Relaxed structures from a DFT study of interstitial O in amorphous InGaZnO4 (cooled at 3 K/ps)

They can include metastable forms and reference structures, such as a clean host or a free molecule. Learned potentials proposed many of the starting structures, and made any amorphous part.

A periodic cell (Ga24In24O97Zn24, charge -2), relaxed in r2SCAN:
169
Lattice="12.8775 0 0 0 12.8775 0 0 0 12.8775" pbc="T T T"
O 5.299 4.39 0.33
O 5.442 1.491 0.383
O 8.638 8.895 0.434
Zn 12.691 11.379 0.406
O 1.301 10.197 0.491
O 10.853 10.781 0.466
O 11.157 7.176 0.668
O 9.999 1.214 0.794
In 3.308 4.877 1.001
In 7.274 10.494 1.004
Zn 9.554 12.202 1.01
O 6.077 8.685 1.119
In 3.388 11.239 1.083
O 9.637 4.48 1.25
Ga 7.654 7.379 1.216
Zn 10.475 8.964 1.237
In 2.198 8.343 1.3
Zn 11.76 1.157 1.417
O 5.509 11.652 1.365
O 3.645 6.85 1.537
Ga 5.961 0.516 1.838
O 0.756 1.588 1.759
In 8.675 2.517 1.814
O 1.464 4.394 1.865
Ga 10.412 6.022 1.883
Zn 6.072 4.733 2.143
O 7.713 0.654 2.251
O 8.8 10.993 2.406
O 6.595 6.501 2.492
O 9.148 7.294 2.496
O 0.821 7.626 2.605
O 3.539 9.486 2.58
O 2.447 12.049 2.741
O 7.035 3.302 2.837
Ga 1.014 2.969 2.926
Zn 0.56 5.774 2.882
In 5.022 7.903 2.853
O 11.443 9.417 2.893
O 4.233 4.303 3.037
O 11.768 12.648 2.951
Zn 0.821 0.002 3.185
O 11.546 5.489 3.213
O 5.055 1.049 3.346
Ga 4.213 2.594 3.668
O 9.766 2.668 3.738
Zn 7.989 12.295 3.697
Ga 12.849 8.715 3.76
In 10.601 11.019 3.842
O 2.406 2.309 3.951
O 12.398 2.853 3.995
O 6.567 8.907 4.01
Zn 10.993 1.173 4.17
Ga 10.88 4.157 4.324
In 8.489 8.072 4.279
In 2.957 10.793 4.269
Zn 3.458 5.344 4.593
O 1.559 5.5 4.567
O 1.129 9.895 4.634
O 6.427 11.744 4.642
In 7.864 3.404 4.698
O 9.586 12.689 4.688
O 4.594 6.96 4.762
O 9.221 4.972 4.859
O 9.335 9.765 5.028
O 0.828 0.359 5.131
Ga 6.115 10.094 5.312
O 12.513 7.856 5.402
In 5.615 0.543 5.487
Ga 2.381 1.316 5.568
O 4.403 2.293 5.575
O 6.275 4.576 5.613
O 3.464 12.63 5.6
O 4.254 9.988 5.73
O 7.46 1.656 5.752
Ga 6.035 6.389 5.83
Ga 0.962 6.634 5.819
O 11.738 10.69 5.898
Zn 12.676 2.587 6.024
O 7.76 7.071 5.965
O 11.553 4.169 6.083
O 11.273 1.188 6.268
Zn 3.895 8.141 6.408
Ga 0.558 9.356 6.411
O 3.673 4.834 6.547
In 9.195 0.792 6.578
Zn 8.965 5.57 6.614
O 2.027 7.968 6.603
Ga 5.05 3.654 6.656
Ga 10.07 10.238 6.707
In 12.58 12.461 6.709
O 1.538 2.381 6.883
O 6.859 9.857 6.975
O 1.378 10.957 7.238
O 5.409 7.299 7.335
O 0.67 5.658 7.391
O 9.176 11.771 7.391
Zn 2.122 4.232 7.48
In 3.43 11.641 7.48
O 5.646 12.663 7.501
O 9.543 8.732 7.627
Ga 11.814 5.043 7.656
Zn 7.663 8.222 7.664
O 10.314 6.043 7.976
O 5.767 2.818 8.093
O 7.808 4.892 8.117
O 9.094 2.294 8.163
O 0.03 8.677 8.201
Ga 6.293 11.06 8.216
O 11.173 10.687 8.572
O 0.124 0.165 8.745
O 3.22 0.482 8.679
Zn 1.352 7.25 8.653
Ga 7.489 3.179 8.8
O 4.599 10.443 8.767
O 11.972 3.675 8.907
Zn 1.659 1.551 8.999
In 10.954 8.508 9.138
In 0.371 10.77 9.13
In 5.206 1.073 9.206
Ga 9.401 11.341 9.229
Ga 10.318 3.021 9.326
O 2.318 3.599 9.307
In 5.192 6.749 9.322
O 3.11 6.752 9.273
Ga 8.923 5.925 9.354
O 7.451 7.271 9.439
O 7.513 11.581 9.442
O 7.103 1.914 10.199
O 9.181 4.279 10.216
O 5.327 4.833 10.244
O 0.498 6.144 10.179
O 2.014 9.968 10.189
O 9.481 9.764 10.346
Ga 3.711 3.946 10.491
O 10.019 7.038 10.487
Zn 3.779 10.724 10.526
O 10.034 12.547 10.489
In 0.541 4.063 10.615
In 12.03 0.492 10.687
O 5.018 12.413 10.833
O 0.826 1.96 10.907
O 10.565 2.161 10.943
O 4.386 2.263 10.919
Zn 2.546 6.657 11.1
O 12.155 8.771 11.072
O 12.658 11.279 11.068
In 8.294 8.271 11.242
Zn 6.735 11.513 11.183
O 4.769 7.248 11.428
In 8.721 1.024 11.486
O 6.609 9.607 11.491
Zn 10.877 10.463 11.46
Ga 0.998 9.427 11.629
In 12.021 6.755 11.704
O 2.636 4.724 11.834
Ga 4.313 0.761 12.039
O 11.9 4.65 11.987
Zn 5.934 5.737 11.982
Zn 6.222 2.894 12.105
In 9.95 3.947 12.162
O 1.492 7.709 12.306
Ga 5.216 8.757 12.333
O 7.606 6.552 12.424
O 3.836 9.938 12.358
O 7.965 12.164 12.542
O 8.12 2.783 12.58
O 2.827 0.048 12.737
O 12.48 0.302 12.735
Zn 1.309 1.224 12.721

A periodic cell (Ga24In24O97Zn24, charge -2), relaxed in HSE06:
169
Lattice="12.8775 0 0 0 12.8775 0 0 0 12.8775" pbc="T T T"
O 5.402 1.488 0.417
O 5.296 4.424 0.354
O 8.643 8.892 0.442
Zn 12.698 11.372 0.354
O 1.311 10.189 0.482
O 10.86 10.776 0.456
O 11.143 7.161 0.658
O 10.011 1.227 0.805
In 3.306 4.892 1.022
In 7.281 10.496 0.976
Zn 9.555 12.209 0.972
O 6.078 8.696 1.123
In 3.392 11.238 1.079
O 9.631 4.468 1.223
Ga 7.653 7.391 1.216
Zn 10.485 8.96 1.239
In 2.191 8.338 1.328
Zn 11.774 1.134 1.423
O 5.514 11.646 1.364
O 3.633 6.848 1.577
O 0.774 1.583 1.754
In 8.681 2.507 1.806
Ga 5.953 0.504 1.85
O 1.476 4.399 1.89
Ga 10.396 6.008 1.872
Zn 6.068 4.744 2.176
O 7.699 0.669 2.25
O 8.795 11.012 2.381
O 6.587 6.519 2.484
O 9.138 7.275 2.507
O 0.799 7.638 2.611
O 3.539 9.481 2.572
O 2.45 12.024 2.742
O 7.068 3.322 2.83
Ga 1.019 2.96 2.92
Zn 0.547 5.781 2.899
In 5.028 7.912 2.854
O 11.442 9.426 2.904
O 4.232 4.287 3.05
O 11.778 12.646 2.965
Zn 0.836 0.013 3.2
O 11.529 5.465 3.194
O 5.064 1.051 3.361
Ga 4.205 2.582 3.677
O 9.771 2.658 3.726
Zn 7.989 12.301 3.683
Ga 12.843 8.726 3.776
In 10.589 11.024 3.824
O 2.403 2.296 3.956
O 12.404 2.845 3.983
O 6.572 8.914 4.004
Zn 10.988 1.163 4.174
Ga 10.881 4.141 4.321
In 8.478 8.079 4.273
In 2.954 10.777 4.263
Zn 3.459 5.351 4.597
O 1.564 5.535 4.575
O 1.134 9.894 4.647
In 7.869 3.383 4.691
O 6.436 11.753 4.657
O 9.584 12.675 4.688
O 4.61 6.961 4.764
O 9.223 4.926 4.885
O 9.352 9.753 5.011
O 0.832 0.362 5.15
Ga 6.11 10.1 5.298
O 12.52 7.867 5.413
In 5.619 0.543 5.495
Ga 2.385 1.316 5.578
O 4.407 2.285 5.576
O 6.283 4.571 5.618
O 3.461 12.629 5.617
O 4.256 9.977 5.693
O 7.473 1.648 5.752
Ga 6.036 6.383 5.84
Ga 0.964 6.648 5.836
O 11.742 10.694 5.91
Zn 12.681 2.571 6.007
O 7.758 7.071 5.952
O 11.585 4.171 6.065
O 11.272 1.173 6.262
Zn 3.901 8.145 6.402
Ga 0.562 9.361 6.425
O 3.671 4.819 6.545
In 9.204 0.783 6.574
Ga 5.052 3.651 6.646
Zn 8.95 5.563 6.619
O 2.028 7.977 6.615
Ga 10.07 10.24 6.691
In 12.579 12.457 6.711
O 1.542 2.381 6.888
O 6.831 9.849 6.967
O 5.402 7.278 7.348
O 1.372 10.961 7.26
O 0.665 5.666 7.4
O 9.195 11.772 7.387
Zn 2.124 4.232 7.496
In 3.404 11.677 7.494
O 5.644 12.679 7.504
Ga 11.81 5.039 7.639
O 9.547 8.744 7.621
Zn 7.668 8.227 7.66
O 10.31 6.031 7.97
O 9.118 2.31 8.133
O 5.762 2.821 8.085
O 7.815 4.878 8.132
O 0.023 8.68 8.21
Ga 6.271 11.064 8.195
O 11.169 10.675 8.585
O 0.108 0.158 8.74
O 3.226 0.501 8.696
Zn 1.347 7.252 8.659
O 4.573 10.473 8.748
Ga 7.496 3.153 8.758
O 11.966 3.689 8.902
Zn 1.644 1.549 9.001
In 10.948 8.523 9.129
In 0.355 10.769 9.141
In 5.214 1.085 9.205
Ga 9.4 11.329 9.223
Ga 10.314 3.036 9.321
O 2.316 3.612 9.332
O 3.103 6.781 9.293
In 5.173 6.751 9.329
Ga 8.926 5.923 9.355
O 7.469 7.273 9.44
O 7.51 11.527 9.416
O 7.133 1.867 10.125
O 9.205 4.293 10.227
O 0.514 6.137 10.222
O 1.994 9.996 10.202
O 5.303 4.855 10.254
O 9.482 9.753 10.35
Ga 3.712 3.942 10.513
O 10.037 7.051 10.471
Zn 3.767 10.743 10.519
O 10.01 12.566 10.456
In 0.517 4.054 10.607
In 12.007 0.488 10.682
O 5.028 12.431 10.822
O 0.802 1.962 10.894
O 10.55 2.154 10.926
O 4.425 2.276 10.937
Zn 2.504 6.609 11.101
O 12.181 8.761 11.083
O 12.624 11.3 11.052
In 8.295 8.269 11.246
Zn 6.742 11.521 11.157
In 8.693 1.027 11.436
O 4.812 7.285 11.413
O 6.644 9.631 11.541
Zn 10.888 10.434 11.453
Ga 1.029 9.387 11.638
In 11.971 6.742 11.683
O 2.653 4.708 11.867
Ga 4.322 0.759 12.034
O 11.881 4.642 11.967
Zn 5.929 5.761 11.985
Zn 6.195 2.912 12.205
In 9.951 3.91 12.157
O 1.544 7.711 12.332
Ga 5.227 8.781 12.336
O 3.863 9.971 12.346
O 7.609 6.57 12.426
O 7.96 12.185 12.524
O 8.105 2.755 12.561
O 2.837 0.046 12.729
O 12.482 0.308 12.723
Zn 1.31 1.213 12.708
